Relaxed structures: Fm-3m HfB12(100) on P21/c TaON(100)

1 cell of HfB12(100) on 1 of TaON(100), with [01-1] along [010]; the film is strained by −0.6% and −3.4% in the plane and +1.4% along its normal. The learned potential PET-MAD placed the film on the substrate, for up to three pairs of terminations. DFT then relaxed up to 6 Å on each side of the interface, with the rest of the substrate held and the rest of the film rigid, and the same atoms of each slab alone.

The interface (36 B, 3 Hf, 16 N, 16 O and 16 Ta atoms), relaxed in r2SCAN+rVV10:
87
Lattice="5.0313 0 0 0 5.1739 0 0 0 44.8" pbc="T T F"
O 1.169 0.209 7.247
O 1.349 2.797 7.246
Ta 2.158 1.401 8.389
Ta 0.357 3.987 8.392
N 3.767 0.172 8.979
N 3.779 2.757 8.982
N 1.295 0.059 9.733
N 1.22 2.645 9.734
Ta 4.754 1.399 10.348
Ta 2.793 3.986 10.346
O 3.395 2.288 11.474
O 4.152 4.875 11.473
O 0.858 1.373 12.127
O 1.659 3.96 12.126
Ta 2.291 2.242 13.231
Ta 0.225 4.829 13.231
N 3.742 0.995 13.962
N 3.805 3.582 13.962
N 1.29 0.886 14.521
N 1.226 3.473 14.521
Ta 4.807 2.226 15.252
Ta 2.74 4.813 15.252
O 4.168 0.496 16.377
O 3.379 3.083 16.377
O 0.864 2.208 16.995
O 1.652 4.795 16.995
Ta 0.225 0.478 18.119
Ta 2.291 3.065 18.119
N 3.742 1.818 18.85
N 3.805 4.405 18.85
N 1.29 1.709 19.409
N 1.226 4.296 19.409
Ta 2.74 0.463 20.14
Ta 4.807 3.049 20.14
O 4.175 1.324 21.26
O 3.379 3.915 21.262
O 1.641 0.443 21.886
O 0.87 3.032 21.893
Ta 0.232 1.329 23.018
Ta 2.291 3.917 23
N 3.792 0.074 23.711
N 3.738 2.656 23.671
N 1.295 2.592 24.339
N 1.234 0.001 24.35
Ta 4.789 3.903 24.935
Ta 2.72 1.319 25.046
O 4.215 2.257 26.034
O 3.521 4.855 26.158
B 1.939 1.492 27.592
B 3.931 4.79 27.571
B 1.784 3.222 27.728
B 0.613 4.582 27.662
Hf 4.62 2.271 28.019
B 3.019 0.614 28.718
B 3.001 3.924 28.793
B 1.215 0.579 28.887
B 1.287 4.027 29.148
B 3.702 1.349 30.119
B 3.727 3.121 30.147
B 0.413 1.366 30.191
B 0.445 3.157 30.309
B 4.516 0.506 31.448
B 2.89 2.215 31.439
B 1.247 2.184 31.496
B 4.487 3.991 31.483
Hf 2.006 4.815 31.617
B 0.38 1.346 32.752
B 3.684 1.349 32.754
B 0.378 3.107 32.752
B 3.683 3.108 32.752
B 1.155 0.531 33.972
B 2.881 0.506 33.956
B 1.181 3.949 33.956
B 2.908 3.923 33.972
Hf 4.546 2.226 35.004
B 2.005 1.381 35.244
B 2.059 3.075 35.243
B 0.34 4.846 35.244
B 3.72 4.784 35.244
B 3.04 0.669 36.466
B 1.018 3.785 36.467
B 2.668 4.18 36.65
B 1.391 0.278 36.65
B 0.475 1.221 37.54
B 3.953 1.662 37.466
B 0.107 2.793 37.462
B 3.579 3.232 37.538

The strained slab of Fm-3m HfB12(100) alone (36 B and 3 Hf atoms), relaxed in r2SCAN+rVV10:
39
Lattice="5.0313 0 0 0 5.1739 0 0 0 23.04" pbc="T T F"
B 0.646 5.156 6.549
B 1.976 1.221 6.558
B 4.01 5.013 6.724
B 2.098 2.902 6.788
Hf 4.694 2.228 7.023
B 3.099 3.923 7.723
B 1.267 3.979 7.777
B 3.032 0.58 7.869
B 1.335 0.532 8.04
B 3.784 1.423 9.143
B 0.505 3.213 9.109
B 3.79 3.202 9.089
B 0.5 1.428 9.189
B 4.623 0.572 10.429
B 1.322 2.375 10.418
B 2.966 2.366 10.402
B 4.629 4.058 10.395
Hf 2.131 4.923 10.569
B 0.479 1.457 11.701
B 3.783 1.46 11.703
B 0.477 3.218 11.701
B 3.781 3.219 11.702
B 1.254 0.642 12.922
B 2.98 0.617 12.906
B 3.007 4.034 12.922
B 1.28 4.061 12.906
Hf 4.645 2.337 13.954
B 2.104 1.492 14.194
B 2.158 3.186 14.192
B 3.819 4.895 14.194
B 0.439 4.957 14.194
B 3.139 0.78 15.416
B 1.117 3.896 15.417
B 1.49 0.389 15.6
B 2.766 4.291 15.599
B 4.051 1.773 16.416
B 0.205 2.904 16.411
B 0.574 1.332 16.49
B 3.677 3.343 16.488

The interface (36 B, 3 Hf, 16 N, 16 O and 16 Ta atoms), relaxed in r2SCAN+rVV10:
87
Lattice="5.0313 0 0 0 5.1739 0 0 0 43.2" pbc="T T F"
O 1.169 0.209 6.526
O 1.349 2.797 6.526
Ta 2.158 1.401 7.668
Ta 0.357 3.987 7.671
N 3.767 0.172 8.259
N 3.779 2.757 8.261
N 1.295 0.059 9.013
N 1.22 2.645 9.014
Ta 4.754 1.399 9.628
Ta 2.793 3.986 9.626
O 3.395 2.288 10.754
O 4.152 4.875 10.752
O 0.858 1.373 11.406
O 1.659 3.96 11.405
Ta 2.291 2.242 12.51
Ta 0.225 4.829 12.51
N 3.742 0.995 13.241
N 3.805 3.582 13.241
N 1.29 0.886 13.801
N 1.226 3.473 13.801
Ta 4.807 2.226 14.532
Ta 2.74 4.813 14.532
O 4.168 0.496 15.656
O 3.379 3.083 15.656
O 0.864 2.208 16.274
O 1.652 4.795 16.274
Ta 0.225 0.478 17.398
Ta 2.291 3.065 17.398
N 3.742 1.818 18.129
N 3.805 4.405 18.129
N 1.29 1.709 18.689
N 1.226 4.296 18.689
Ta 2.74 0.463 19.42
Ta 4.807 3.049 19.42
O 4.173 1.306 20.538
O 3.369 3.899 20.538
O 1.653 0.451 21.172
O 0.853 3.042 21.168
Ta 0.209 1.304 22.285
Ta 2.306 3.909 22.284
N 3.82 0.03 22.996
N 3.727 2.61 22.979
N 1.306 2.572 23.571
N 1.226 5.161 23.62
Ta 2.692 1.295 24.286
Ta 4.832 3.834 24.267
O 4.397 1.917 25.224
O 3.208 4.452 25.267
B 0.19 1.835 26.351
B 2.466 4.094 26.405
B 1.874 2.166 26.608
B 0.861 3.563 26.649
B 4.565 0.964 27.637
B 3.215 4.801 27.717
B 2.87 1.331 27.772
B 4.931 4.446 27.795
B 0.549 0.363 29.038
B 3.93 2.04 29.027
B 3.894 3.728 29.044
B 2.196 0.321 29.055
Hf 1.38 2.904 29.231
B 3.047 1.189 30.326
B 4.773 1.208 30.312
B 3.021 4.594 30.298
B 4.754 4.62 30.322
B 0.52 2.03 31.532
B 2.249 2.031 31.532
B 0.521 3.786 31.53
B 2.247 3.791 31.532
Hf 3.903 0.31 32.72
B 1.389 1.195 32.825
B 3.071 2.878 32.807
B 4.712 2.865 32.798
B 1.401 4.688 32.782
B 0.503 3.831 34.002
B 2.253 3.831 34.043
B 0.499 2.049 34.125
B 2.248 2.054 34.132
B 4.727 4.695 35.185
B 3.013 4.67 35.308
B 2.941 1.308 35.496
B 4.805 1.271 35.466
Hf 1.37 3.057 36.137
B 3.927 2.414 36.369
B 2.084 0.187 36.536
B 0.392 0.066 36.674
B 4.034 4.072 36.675

The strained slab of Fm-3m HfB12(100) alone (36 B and 3 Hf atoms), relaxed in r2SCAN+rVV10:
39
Lattice="5.0313 0 0 0 5.1739 0 0 0 23.04" pbc="T T F"
B 2.344 1.908 6.576
B 0.785 2.321 6.556
B 1.982 3.472 6.566
B 0.422 3.881 6.567
B 4.547 4.841 7.45
B 3.253 0.952 7.457
B 4.907 1.332 7.595
B 2.895 4.458 7.604
B 0.56 0.291 8.844
B 2.207 0.32 8.845
B 3.9 2.052 8.845
B 3.924 3.745 8.845
Hf 1.392 2.891 9.153
B 3.013 1.213 10.098
B 4.791 4.584 10.11
B 4.747 1.166 10.155
B 3.064 4.625 10.155
B 0.525 2.017 11.343
B 2.254 2.018 11.343
B 0.526 3.773 11.342
B 2.253 3.778 11.343
Hf 3.908 0.298 12.531
B 1.395 1.182 12.636
B 3.076 2.865 12.619
B 4.717 2.852 12.61
B 1.406 4.675 12.594
B 0.508 3.818 13.814
B 0.504 2.036 13.937
B 2.253 2.042 13.943
B 2.258 3.818 13.854
B 4.732 4.683 14.997
B 3.018 4.657 15.119
B 2.946 1.296 15.308
B 4.811 1.258 15.278
Hf 1.375 3.044 15.949
B 3.932 2.401 16.181
B 2.089 0.175 16.348
B 0.397 0.053 16.486
B 4.039 4.06 16.487
